Relaxed crystal structures

LaNi (Pm-3m), relaxed in r2SCAN:
{"group": "Pm-3m", "cell": {"a": 3.531}, "sites": [["La", "1a", 0, 0, 0], ["Ni", "1b", 0.5, 0.5, 0.5]]}

La2NiRu (Pm-3m), relaxed in r2SCAN:
{"group": "Pm-3m", "cell": {"a": 7.082}, "sites": [["La", "8g", 0.2504, 0.2504, 0.2504], ["Ni", "1a", 0, 0, 0], ["Ni", "3d", 0.5, 0, 0], ["Ru", "1b", 0.5, 0.5, 0.5], ["Ru", "3c", 0, 0.5, 0.5]]}

LaRu (Pm-3m), relaxed in r2SCAN:
{"group": "Pm-3m", "cell": {"a": 3.551}, "sites": [["La", "1a", 0, 0, 0], ["Ru", "1b", 0.5, 0.5, 0.5]]}

La2NiAl (Pm-3m), relaxed in r2SCAN:
{"group": "Pm-3m", "cell": {"a": 7.372}, "sites": [["La", "8g", 0.2369, 0.2369, 0.2369], ["Ni", "1a", 0, 0, 0], ["Ni", "3d", 0.5, 0, 0], ["Al", "1b", 0.5, 0.5, 0.5], ["Al", "3c", 0, 0.5, 0.5]]}

La3Lu5Ni8 (Pm-3m), relaxed in r2SCAN:
{"group": "Pm-3m", "cell": {"a": 6.754}, "sites": [["Ni", "8g", 0.2396, 0.2396, 0.2396], ["Lu", "1a", 0, 0, 0], ["Lu", "3d", 0.5, 0, 0], ["Lu", "1b", 0.5, 0.5, 0.5], ["La", "3c", 0, 0.5, 0.5]]}

Y2NiRu (Pm-3m), relaxed in r2SCAN:
{"group": "Pm-3m", "cell": {"a": 6.773}, "sites": [["Y", "8g", 0.2511, 0.2511, 0.2511], ["Ni", "1a", 0, 0, 0], ["Ni", "3d", 0.5, 0, 0], ["Ru", "1b", 0.5, 0.5, 0.5], ["Ru", "3c", 0, 0.5, 0.5]]}

La7Ni9 (Pm-3m), relaxed in r2SCAN:
{"group": "Pm-3m", "cell": {"a": 6.853}, "sites": [["Ni", "8g", 0.2047, 0.2047, 0.2047], ["Ni", "1a", 0, 0, 0], ["La", "3d", 0.5, 0, 0], ["La", "1b", 0.5, 0.5, 0.5], ["La", "3c", 0, 0.5, 0.5]]}

Y2NiCu (Pm-3m), relaxed in r2SCAN:
{"group": "Pm-3m", "cell": {"a": 6.831}, "sites": [["Y", "8g", 0.246, 0.246, 0.246], ["Ni", "1a", 0, 0, 0], ["Ni", "3d", 0.5, 0, 0], ["Cu", "1b", 0.5, 0.5, 0.5], ["Cu", "3c", 0, 0.5, 0.5]]}

Ca2NiPt (Pm-3m), relaxed in r2SCAN:
{"group": "Pm-3m", "cell": {"a": 6.892}, "sites": [["Ca", "8g", 0.2513, 0.2513, 0.2513], ["Ni", "1a", 0, 0, 0], ["Ni", "3d", 0.5, 0, 0], ["Pt", "1b", 0.5, 0.5, 0.5], ["Pt", "3c", 0, 0.5, 0.5]]}
